Relaxed surfaces of Ca3Cu2Sn2P4 (P-3m1)

Miller indices refer to the conventional cell with roughly a = 4.0 Å, c = 17.4 Å. A slab's termination, or an adsorbate's site, needn't be the most stable one. Unless it was free, the lattice is the bulk crystal's, which may come from another functional.

A (0001) slab (3 Ca, 2 Cu, 4 P and 2 Sn atoms), relaxed in r2SCAN+rVV10:
11
Lattice="3.9816 0 0 -1.9908 3.4482 0 0 0 29.2723" pbc="T T F"
Sn 0 2.299 7.513
P 1.991 1.149 8.91
Ca 0 0 10.709
Cu 1.991 1.149 12.659
P 0 2.299 12.67
Ca 0 0 14.636
P 1.991 1.149 16.602
Cu 0 2.299 16.613
Ca 0 0 18.563
P 0 2.299 20.362
Sn 1.991 1.149 21.759
